Relaxed structures: R-3m CdCN2(01-12) on P6322 BaAl2O4(10-10)

5 cells of CdCN2(01-12) on 2 of BaAl2O4(10-10), with [01-1-1] along [1-210]; the film is strained by +0.4% and −1.7% in the plane and +1.6% along its normal. The learned potential PET-MAD placed the film on the substrate, for up to three pairs of terminations. DFT then relaxed up to 6 Å on each side of the interface, with the rest of the substrate held and the rest of the film rigid, and the same atoms of each slab alone.

The interface (40 Al, 20 Ba, 35 C, 35 Cd, 70 N and 80 O atoms), relaxed in r2SCAN+rVV10:
280
Lattice="5.1834 0 0 0 17.7333 0 0 0 53.76" pbc="T T F"
O 4.153 0.147 6.711
O 1.029 4.288 6.705
O 4.153 9.014 6.711
O 1.029 13.155 6.705
Ba 2.593 2.218 6.821
Ba 2.593 11.085 6.821
Ba 2.594 6.656 6.943
Ba 2.594 15.523 6.943
O 0 6.649 7.97
O 0 15.515 7.97
Al 0.137 4.872 8.06
Al 5.048 8.427 8.063
Al 0.137 13.738 8.06
Al 5.048 17.294 8.063
O 1.555 0.036 8.262
O 3.63 4.395 8.258
O 1.555 8.903 8.262
O 3.63 13.262 8.258
O 2.595 2.217 9.63
O 1.014 4.578 9.578
O 4.169 8.718 9.579
O 2.595 11.083 9.63
O 1.014 13.444 9.578
O 4.169 17.584 9.579
Al 2.537 0.462 9.658
Al 2.648 3.971 9.655
Al 2.537 9.329 9.658
Al 2.648 12.838 9.655
Ba 0 6.651 11.11
Ba 0 15.517 11.11
O 1.783 0.033 11.173
Ba 0 2.219 11.158
O 3.397 4.4 11.172
O 1.783 8.9 11.173
Ba 0 11.086 11.158
O 3.397 13.267 11.172
Al 2.592 4.911 12.641
O 2.592 6.65 12.641
Al 2.592 8.389 12.641
Al 2.592 13.777 12.641
O 2.592 15.517 12.641
Al 2.592 17.256 12.641
O 4.272 0 12.723
O 0.911 4.433 12.723
O 4.272 8.867 12.723
O 0.911 13.3 12.723
O 1.68 0 14.055
Al 0 0.477 14.137
O 0 2.217 14.137
Al 0 3.956 14.137
O 3.503 4.433 14.055
O 1.68 8.867 14.055
Al 0 9.344 14.137
O 0 11.083 14.137
Al 0 12.822 14.137
O 3.503 13.3 14.055
O 4.415 0 15.634
Ba 2.592 2.217 15.634
O 0.769 4.433 15.634
Ba 2.592 6.65 15.634
O 4.415 8.867 15.634
Ba 2.592 11.083 15.634
O 0.769 13.3 15.634
Ba 2.592 15.517 15.634
Al 0 4.911 17.13
O 0 6.65 17.13
Al 0 8.389 17.13
Al 0 13.777 17.13
O 0 15.517 17.13
Al 0 17.256 17.13
O 1.68 0 17.212
O 3.503 4.433 17.212
O 1.68 8.867 17.212
O 3.503 13.3 17.212
O 4.272 0 18.544
O 0.911 4.433 18.544
O 4.272 8.867 18.544
O 0.911 13.3 18.544
Al 2.592 0.477 18.626
O 2.592 2.217 18.626
Al 2.592 3.956 18.626
Al 2.592 9.344 18.626
O 2.592 11.083 18.626
Al 2.592 12.822 18.626
O 1.823 0 20.123
Ba 0 2.217 20.123
O 3.361 4.433 20.123
Ba 0 6.65 20.123
O 1.823 8.867 20.123
Ba 0 11.083 20.123
O 3.361 13.3 20.123
Ba 0 15.517 20.123
Al 2.592 4.911 21.619
O 2.592 6.65 21.619
Al 2.592 8.389 21.619
Al 2.592 13.777 21.619
O 2.592 15.517 21.619
Al 2.592 17.256 21.619
O 4.272 0 21.701
O 0.911 4.433 21.701
O 4.272 8.867 21.701
O 0.911 13.3 21.701
O 1.741 0.122 22.988
O 3.497 4.416 23.028
O 1.667 8.868 23.026
O 3.466 13.255 23.014
Al 0.023 0.405 23.136
Al 5.171 3.923 23.133
Al 5.177 9.374 23.135
O 0.044 11.136 23.122
Al 5.17 12.894 23.139
O 5.094 2.16 23.21
Ba 2.6 11.058 24.391
Ba 2.544 2.27 24.528
Ba 2.578 15.546 24.465
O 0.583 13.637 24.611
O 4.731 17.283 24.597
O 0.732 4.344 24.66
Ba 2.547 6.656 24.677
O 4.435 8.999 24.673
O 5.08 6.66 25.801
O 2.006 17.615 26.022
Al 5.08 4.944 26.111
Al 0.033 8.37 26.14
O 3.432 4.338 26.239
O 3.377 13.856 26.224
Al 5.122 13.912 26.241
Al 0.301 17.195 26.191
O 1.723 8.833 26.296
O 0.38 15.538 26.832
O 3.068 11.258 26.883
O 4.638 0.518 27.307
O 0.725 12.775 27.317
Al 2.477 12.828 27.273
Al 2.903 0.517 27.354
Al 2.819 9.62 27.394
O 2.184 2.081 27.526
Al 2.38 3.814 27.523
O 0.821 4.56 27.524
O 4.366 8.837 27.6
N 2.555 13.6 29.029
N 2.388 17.312 28.953
N 2.157 7.032 29.14
N 2.115 10.113 29.153
Cd 0.958 15.51 29.159
Cd 0.731 1.328 29.26
N 2.858 4.072 29.294
Cd 0.468 8.518 29.505
Cd 0.714 11.991 29.52
C 3.643 13.79 29.568
C 3.458 17.228 29.607
C 3.85 3.529 29.721
Cd 0.828 5.23 29.69
C 3.242 6.901 29.657
C 3.178 10.315 29.768
N 4.9 3.056 30.144
N 4.737 13.958 30.069
N 4.544 17.176 30.12
N 4.372 6.77 30.163
N 4.268 10.511 30.251
N 1.405 1.313 31.755
N 1.269 12.055 31.835
N 1.421 15.587 31.753
N 1.127 8.575 31.917
N 1.212 5.036 31.995
C 2.491 1.351 32.325
C 2.497 15.597 32.34
Cd 5.084 3.134 32.442
Cd 4.857 6.77 32.444
C 2.237 8.562 32.442
C 2.37 12.1 32.385
Cd 5.076 13.884 32.419
Cd 5.111 17.351 32.4
C 2.344 4.981 32.469
Cd 4.911 10.314 32.484
N 3.583 1.392 32.898
N 3.474 4.914 32.941
N 3.468 12.143 32.932
N 3.585 15.609 32.922
N 3.354 8.55 32.96
N 0.19 3.251 34.727
N 0.19 6.798 34.727
N 0.19 10.344 34.727
N 0.19 13.891 34.727
N 0.19 17.438 34.727
Cd 3.88 1.399 35.261
C 1.291 3.175 35.261
Cd 3.88 4.946 35.261
C 1.291 6.721 35.261
Cd 3.88 8.492 35.261
C 1.291 10.268 35.261
Cd 3.88 12.039 35.261
C 1.291 13.815 35.261
Cd 3.88 15.586 35.261
C 1.291 17.361 35.261
N 2.393 3.102 35.796
N 2.393 6.649 35.796
N 2.393 10.196 35.796
N 2.393 13.742 35.796
N 2.393 17.289 35.796
N 4.21 1.478 37.593
N 4.21 5.024 37.593
N 4.21 8.571 37.593
N 4.21 12.117 37.593
N 4.21 15.664 37.593
C 0.128 1.401 38.128
Cd 2.716 3.172 38.128
C 0.128 4.948 38.128
Cd 2.716 6.719 38.128
C 0.128 8.495 38.128
Cd 2.716 10.266 38.128
C 0.128 12.041 38.128
Cd 2.716 13.812 38.128
C 0.128 15.588 38.128
Cd 2.716 17.359 38.128
N 1.23 1.329 38.663
N 1.23 4.876 38.663
N 1.23 8.422 38.663
N 1.23 11.969 38.663
N 1.23 15.516 38.663
N 3.046 3.251 40.459
N 3.046 6.798 40.459
N 3.046 10.344 40.459
N 3.046 13.891 40.459
N 3.046 17.438 40.459
Cd 1.553 1.399 40.994
C 4.148 3.175 40.994
Cd 1.553 4.946 40.994
C 4.148 6.721 40.994
Cd 1.553 8.492 40.994
C 4.148 10.268 40.994
Cd 1.553 12.039 40.994
C 4.148 13.815 40.994
Cd 1.553 15.586 40.994
C 4.148 17.361 40.994
N 0.066 3.102 41.529
N 0.066 6.649 41.529
N 0.066 10.196 41.529
N 0.066 13.742 41.529
N 0.066 17.289 41.529
N 1.907 1.374 43.332
N 1.907 4.921 43.332
N 1.907 8.468 43.332
N 1.907 12.014 43.332
N 1.907 15.561 43.332
C 3.043 1.372 43.793
C 3.043 4.919 43.793
C 3.043 8.465 43.793
C 3.043 12.012 43.793
C 3.043 15.559 43.793
Cd 0.458 3.146 43.866
Cd 0.458 6.692 43.866
Cd 0.458 10.239 43.866
Cd 0.458 13.786 43.866
Cd 0.458 17.332 43.866
N 4.174 1.37 44.258
N 4.174 4.917 44.258
N 4.174 8.464 44.258
N 4.174 12.01 44.258
N 4.174 15.557 44.258
N 0.68 3.141 46.291
N 0.68 6.688 46.291
N 0.68 10.235 46.291
N 0.68 13.781 46.291
N 0.68 17.328 46.291
Cd 4.372 1.369 46.595
Cd 4.372 4.915 46.595
Cd 4.372 8.462 46.595
Cd 4.372 12.008 46.595
Cd 4.372 15.555 46.595
C 1.857 3.143 46.682
C 1.857 6.69 46.682
C 1.857 10.237 46.682
C 1.857 13.783 46.682
C 1.857 17.33 46.682
N 3.014 3.144 47.055
N 3.014 6.69 47.055
N 3.014 10.237 47.055
N 3.014 13.784 47.055
N 3.014 17.33 47.055

The strained slab of R-3m CdCN2(01-12) alone (35 C, 35 Cd and 70 N atoms), relaxed in r2SCAN+rVV10:
140
Lattice="5.1834 0 0 0 17.7333 0 0 0 32" pbc="T T F"
N 2.393 3.206 7.048
N 2.393 6.752 7.048
N 2.393 10.299 7.048
N 2.393 13.846 7.048
N 2.393 17.392 7.048
C 3.544 3.207 7.446
C 3.544 6.753 7.446
C 3.544 10.3 7.446
C 3.544 13.847 7.446
C 3.544 17.393 7.446
Cd 1.032 1.433 7.53
Cd 1.032 4.98 7.53
Cd 1.032 8.526 7.53
Cd 1.032 12.073 7.529
Cd 1.032 15.62 7.529
N 4.716 3.207 7.854
N 4.716 6.754 7.854
N 4.716 10.301 7.854
N 4.716 13.847 7.854
N 4.716 17.394 7.854
N 1.245 1.436 9.846
N 1.245 4.983 9.845
N 1.245 8.53 9.845
N 1.245 12.076 9.845
N 1.245 15.623 9.845
C 2.373 1.435 10.323
Cd 4.96 3.207 10.265
C 2.373 4.982 10.323
Cd 4.96 6.754 10.265
C 2.373 8.529 10.323
Cd 4.96 10.3 10.265
C 2.373 12.075 10.323
Cd 4.96 13.847 10.265
C 2.373 15.622 10.323
Cd 4.96 17.394 10.265
N 3.506 1.433 10.795
N 3.506 4.98 10.795
N 3.506 8.527 10.795
N 3.506 12.073 10.795
N 3.506 15.62 10.795
N 0.164 3.255 12.597
N 0.164 6.802 12.597
N 0.164 10.348 12.597
N 0.164 13.895 12.597
N 0.164 17.442 12.597
Cd 3.854 1.403 13.132
C 1.265 3.179 13.132
Cd 3.854 4.95 13.132
C 1.265 6.726 13.132
Cd 3.854 8.497 13.132
C 1.265 10.272 13.132
Cd 3.854 12.043 13.132
C 1.265 13.819 13.132
Cd 3.854 15.59 13.132
C 1.265 17.366 13.132
N 2.367 3.107 13.667
N 2.367 6.653 13.667
N 2.367 10.2 13.667
N 2.367 13.746 13.667
N 2.367 17.293 13.667
N 4.184 1.482 15.464
N 4.184 5.028 15.464
N 4.184 8.575 15.464
N 4.184 12.122 15.464
N 4.184 15.668 15.464
C 0.102 1.406 15.998
Cd 2.69 3.177 15.998
C 0.102 4.952 15.998
Cd 2.69 6.723 15.998
C 0.102 8.499 15.998
Cd 2.69 10.27 15.998
C 0.102 12.046 15.998
Cd 2.69 13.817 15.998
C 0.102 15.592 15.998
Cd 2.69 17.363 15.998
N 1.204 1.333 16.534
N 1.204 4.88 16.534
N 1.204 8.427 16.534
N 1.204 11.973 16.534
N 1.204 15.52 16.534
N 3.02 3.255 18.33
N 3.02 6.802 18.33
N 3.02 10.348 18.33
N 3.02 13.895 18.33
N 3.02 17.442 18.33
Cd 1.527 1.403 18.865
C 4.122 3.179 18.865
Cd 1.527 4.95 18.865
C 4.122 6.726 18.865
Cd 1.527 8.497 18.865
C 4.122 10.272 18.865
Cd 1.527 12.043 18.865
C 4.122 13.819 18.865
Cd 1.527 15.59 18.865
C 4.122 17.366 18.865
N 0.04 3.107 19.4
N 0.04 6.653 19.4
N 0.04 10.2 19.4
N 0.04 13.746 19.4
N 0.04 17.293 19.4
N 1.881 1.378 21.203
N 1.881 4.925 21.203
N 1.881 8.472 21.203
N 1.881 12.018 21.203
N 1.881 15.565 21.203
C 3.017 1.376 21.663
Cd 0.432 3.15 21.737
C 3.017 4.923 21.663
Cd 0.432 6.697 21.737
C 3.017 8.47 21.663
Cd 0.432 10.243 21.737
C 3.017 12.016 21.663
Cd 0.432 13.79 21.737
C 3.017 15.563 21.663
Cd 0.432 17.337 21.737
N 4.148 1.375 22.129
N 4.148 4.921 22.129
N 4.148 8.468 22.129
N 4.148 12.014 22.129
N 4.148 15.561 22.129
N 0.654 3.145 24.162
N 0.654 6.692 24.162
N 0.654 10.239 24.162
N 0.654 13.785 24.162
N 0.654 17.332 24.162
Cd 4.346 1.373 24.466
Cd 4.346 4.919 24.466
Cd 4.346 8.466 24.466
Cd 4.346 12.013 24.466
Cd 4.346 15.559 24.466
C 1.831 3.148 24.553
C 1.831 6.694 24.553
C 1.831 10.241 24.553
C 1.831 13.788 24.553
C 1.831 17.334 24.553
N 2.988 3.148 24.926
N 2.988 6.695 24.926
N 2.988 10.241 24.926
N 2.988 13.788 24.926
N 2.988 17.335 24.926

The interface (40 Al, 20 Ba, 35 C, 35 Cd, 70 N and 80 O atoms), relaxed in r2SCAN+rVV10:
280
Lattice="5.1834 0 0 0 17.7333 0 0 0 56" pbc="T T F"
O 0.01 6.65 7.553
O 0.01 15.516 7.553
O 1.659 0.217 7.702
O 3.529 4.227 7.704
O 1.659 9.083 7.702
O 3.529 13.094 7.704
Al 4.998 5.011 7.865
Al 0.196 8.29 7.868
Al 4.998 13.877 7.865
Al 0.196 17.156 7.868
O 4.262 0.03 8.997
O 0.925 4.395 8.996
O 4.262 8.896 8.997
O 0.925 13.262 8.996
Al 2.592 0.54 9.123
Al 2.598 3.892 9.124
Al 2.592 9.407 9.123
Al 2.598 12.759 9.124
O 2.599 2.216 9.599
O 2.599 11.083 9.599
Ba 0.003 2.218 10.616
O 3.361 4.617 10.557
O 1.825 8.683 10.555
Ba 0.003 11.084 10.616
O 3.361 13.484 10.557
O 1.825 17.55 10.555
Ba 5.183 6.651 10.829
Ba 5.183 15.518 10.829
Al 2.599 4.919 12.103
Al 2.585 8.382 12.104
Al 2.599 13.786 12.103
Al 2.585 17.248 12.104
O 4.266 0 12.188
O 0.919 4.433 12.188
O 4.266 8.867 12.188
O 0.919 13.3 12.188
O 2.593 6.651 12.256
O 2.593 15.517 12.256
O 1.68 0 13.518
O 3.503 4.433 13.518
O 1.68 8.867 13.518
O 3.503 13.3 13.518
Al 0 0.477 13.6
O 0 2.217 13.6
Al 0 3.956 13.6
Al 0 9.344 13.6
O 0 11.083 13.6
Al 0 12.822 13.6
O 4.415 0 15.096
Ba 2.592 2.217 15.096
O 0.769 4.433 15.096
Ba 2.592 6.65 15.096
O 4.415 8.867 15.096
Ba 2.592 11.083 15.096
O 0.769 13.3 15.096
Ba 2.592 15.517 15.096
Al 0 4.911 16.592
O 0 6.65 16.592
Al 0 8.389 16.592
Al 0 13.777 16.592
O 0 15.517 16.592
Al 0 17.256 16.592
O 1.68 0 16.675
O 3.503 4.433 16.675
O 1.68 8.867 16.675
O 3.503 13.3 16.675
O 4.272 0 18.006
O 0.911 4.433 18.006
O 4.272 8.867 18.006
O 0.911 13.3 18.006
Al 2.592 0.477 18.089
O 2.592 2.217 18.089
Al 2.592 3.956 18.089
Al 2.592 9.344 18.089
O 2.592 11.083 18.089
Al 2.592 12.822 18.089
O 1.823 0 19.585
Ba 0 2.217 19.585
O 3.361 4.433 19.585
Ba 0 6.65 19.585
O 1.823 8.867 19.585
Ba 0 11.083 19.585
O 3.361 13.3 19.585
Ba 0 15.517 19.585
Al 2.592 4.911 21.081
O 2.592 6.65 21.081
Al 2.592 8.389 21.081
Al 2.592 13.777 21.081
O 2.592 15.517 21.081
Al 2.592 17.256 21.081
O 4.272 0 21.164
O 0.911 4.433 21.164
O 4.272 8.867 21.164
O 0.911 13.3 21.164
O 1.68 0 22.495
O 3.503 4.433 22.495
O 1.68 8.867 22.495
O 3.503 13.3 22.495
Al 0 0.477 22.578
O 0 2.217 22.578
Al 0 3.956 22.578
Al 0 9.344 22.578
O 0 11.083 22.578
Al 0 12.822 22.578
O 0.801 13.324 24.047
Ba 2.675 15.536 24.042
O 4.431 0.018 24.09
Ba 2.579 2.256 24.104
O 0.747 4.422 24.079
Ba 2.568 6.612 24.105
O 4.43 8.835 24.072
Ba 2.598 11.07 24.08
Al 0.111 13.885 25.542
O 0.309 15.637 25.519
Al 5.127 4.802 25.59
O 5.126 6.563 25.569
Al 5.173 8.323 25.567
Al 0.07 17.378 25.59
O 1.684 8.742 25.734
O 3.587 13.54 25.702
O 3.477 4.238 25.764
O 1.594 0.462 25.877
O 2.687 11.118 26.806
O 0.857 4.206 26.949
O 4.302 8.855 26.982
O 0.985 13.336 26.954
O 4.238 17.723 26.972
Al 2.623 9.356 27.109
Al 2.686 12.881 27.078
Al 2.604 0.486 27.345
Al 2.59 4.061 27.304
O 2.738 2.284 27.749
Ba 0.066 11.088 28.203
Ba 0.458 6.676 28.339
Ba 0.124 2.063 28.393
Ba 5.129 15.499 28.364
O 2.901 5.33 28.467
O 1.857 9.066 28.639
O 3.409 13.251 28.598
O 1.902 17.272 28.631
N 4.279 0.506 30.483
N 4.498 3.813 30.49
N 4.273 7.564 30.578
Cd 2.991 5.69 30.733
N 4.255 11.033 30.717
Cd 2.733 9.285 30.751
Cd 2.927 12.964 30.801
Cd 2.679 16.606 30.808
N 4.235 14.914 30.893
C 0.421 3.911 30.988
C 0.179 0.551 31.06
C 0.205 7.53 31.086
C 0.223 11.104 31.116
Cd 2.959 2.24 31.183
C 0.222 14.817 31.186
N 1.569 4.008 31.43
N 1.377 7.445 31.444
N 1.421 11.187 31.389
N 1.443 14.733 31.366
N 1.297 0.633 31.55
N 3.323 5.778 33.194
N 3.232 9.33 33.262
N 3.266 12.918 33.257
N 3.191 16.538 33.292
N 3.253 2.261 33.411
C 4.415 5.797 33.749
Cd 1.828 4.107 33.821
Cd 1.821 7.589 33.764
C 4.35 9.349 33.769
Cd 1.82 11.135 33.755
C 4.38 12.922 33.77
Cd 1.82 14.683 33.763
C 4.307 16.491 33.797
Cd 1.737 0.477 33.864
C 4.39 2.289 33.87
N 0.34 2.318 34.329
N 0.333 5.824 34.3
N 0.291 9.371 34.27
N 0.319 12.924 34.276
N 0.249 16.438 34.294
N 2.178 0.457 36.102
N 2.178 4.003 36.102
N 2.178 7.55 36.102
N 2.178 11.097 36.102
N 2.178 14.643 36.102
C 3.279 0.533 36.636
Cd 0.685 2.308 36.636
C 3.279 4.079 36.636
Cd 0.685 5.855 36.636
C 3.279 7.626 36.636
Cd 0.685 9.402 36.636
C 3.279 11.173 36.636
Cd 0.685 12.948 36.636
C 3.279 14.719 36.636
Cd 0.685 16.495 36.636
N 4.381 0.605 37.171
N 4.381 4.152 37.171
N 4.381 7.699 37.171
N 4.381 11.245 37.171
N 4.381 14.792 37.171
N 1.014 2.23 38.968
N 1.014 5.777 38.968
N 1.014 9.323 38.968
N 1.014 12.87 38.968
N 1.014 16.417 38.968
Cd 4.705 0.535 39.503
C 2.116 2.306 39.503
Cd 4.705 4.082 39.503
C 2.116 5.853 39.503
Cd 4.705 7.628 39.503
C 2.116 9.399 39.503
Cd 4.705 11.175 39.503
C 2.116 12.946 39.503
Cd 4.705 14.722 39.503
C 2.116 16.493 39.503
N 3.218 2.378 40.038
N 3.218 5.925 40.038
N 3.218 9.472 40.038
N 3.218 13.018 40.038
N 3.218 16.565 40.038
N 5.034 0.457 41.834
N 5.034 4.003 41.834
N 5.034 7.55 41.834
N 5.034 11.097 41.834
N 5.034 14.643 41.834
C 0.952 0.533 42.369
Cd 3.541 2.308 42.369
C 0.952 4.079 42.369
Cd 3.541 5.855 42.369
C 0.952 7.626 42.369
Cd 3.541 9.402 42.369
C 0.952 11.173 42.369
Cd 3.541 12.948 42.369
C 0.952 14.719 42.369
Cd 3.541 16.495 42.369
N 2.054 0.605 42.904
N 2.054 4.152 42.904
N 2.054 7.699 42.904
N 2.054 11.245 42.904
N 2.054 14.792 42.904
N 3.895 2.333 44.707
N 3.895 5.88 44.707
N 3.895 9.427 44.707
N 3.895 12.973 44.707
N 3.895 16.52 44.707
Cd 2.446 0.562 45.241
C 5.031 2.335 45.168
Cd 2.446 4.108 45.241
C 5.031 5.882 45.168
Cd 2.446 7.655 45.241
C 5.031 9.429 45.168
Cd 2.446 11.202 45.241
C 5.031 12.975 45.168
Cd 2.446 14.748 45.241
C 5.031 16.522 45.168
N 0.979 2.337 45.633
N 0.979 5.884 45.633
N 0.979 9.431 45.633
N 0.979 12.977 45.633
N 0.979 16.524 45.633
N 2.668 0.566 47.666
N 2.668 4.113 47.666
N 2.668 7.66 47.666
N 2.668 11.206 47.666
N 2.668 14.753 47.666
Cd 1.177 2.339 47.971
Cd 1.177 5.886 47.971
Cd 1.177 9.432 47.971
Cd 1.177 12.979 47.971
Cd 1.177 16.526 47.971
C 3.845 0.564 48.057
C 3.845 4.111 48.057
C 3.845 7.657 48.057
C 3.845 11.204 48.057
C 3.845 14.751 48.057
N 5.002 0.564 48.43
N 5.002 4.11 48.43
N 5.002 7.657 48.43
N 5.002 11.204 48.43
N 5.002 14.75 48.43
